Crystal record: Sc3RuGa2Al2Zn (Amm2)

This crystal was built from Sc3RuGa2Al3 (P-62m; itself a constructed crystal) by replacing 33.3% of the Al by Zn in an ordered pattern.

How was it computed?
r2SCAN: meta-GGA DFT (our DFT code), gave the structure
HSE06: hybrid DFT (our DFT code), relaxed for itself
PBEsol: plane-wave DFT (our DFT code), relaxed for itself

Computing times, on virtual CPUs of a shared AMD EPYC server
Method | k-points | One run
r2SCAN (our DFT code) | 6×6×8 | 1.7 min on 1 CPU
r2SCAN (GPAW) | 6×6×8 | not given
PBEsol (our DFT code) | 6×6×8 | 74 s on 1 CPU
r2SCAN+SOC (our DFT code) | 6×6×8 | 2.3 min on 2 CPUs
HISS (our DFT code) | 6×6×8 | 95 s on 6 CPUs
HSE06 (our DFT code) | 6×6×8 | 81 s on 6 CPUs
One run is the wall time to compute the 9-atom cell from scratch, at fixed geometry with those k-points, plus any analysis of its bands, orbitals and charges, which differs between methods.

HSE06 tends to make a metal's bands too wide and its moments too large, so a GGA is often nearer to measurement. The density of states is a broadened average over interpolated bands, and can be 20% or more from the value at the Fermi level itself.

Where are the atoms?
The crystal is orthorhombic (Amm2). Its primitive cell in JSON:
{"lattice_angstrom": [[6.6071, 0.0, 0.0], [-3.3036, 5.7279, 0.0], [0.0, 0.0, 4.1569]], "species": ["Zn", "Al", "Al", "Sc", "Sc", "Sc", "Ga", "Ga", "Ru"], "fractional": [[0.7567, 0.0, 0.5], [0.2309, 0.2346, 0.5], [0.9963, 0.7654, 0.5], [0.4156, 0.0, 0.0], [0.5831, 0.583, 0.0], [0.0002, 0.417, 0.0], [0.3348, 0.6673, 0.5], [0.6675, 0.3327, 0.5], [0.0151, 0.0, 0.0]]}

What does the calculation predict?
Property | Method and value
Formation energy (eV/atom) | r2SCAN gives −0.650, HSE06 gives −0.661, PBEsol gives −0.596
Volume per atom (Å³) | r2SCAN gives 17.48, HSE06 gives 17.63, PBEsol gives 17.15
Bulk modulus (GPa) | r2SCAN gives 102, HSE06 gives 100, PBEsol gives 103
Density of states within 0.4 eV of E_F (states/eV per atom) | r2SCAN gives 0.63, HSE06 gives 0.53, PBEsol gives 0.68

It has no band gap in r2SCAN. It has none in HISS or HSE06 either.

What is known of its stability?
At 0 K, PBEsol finds no imaginary vibration at the zone centre.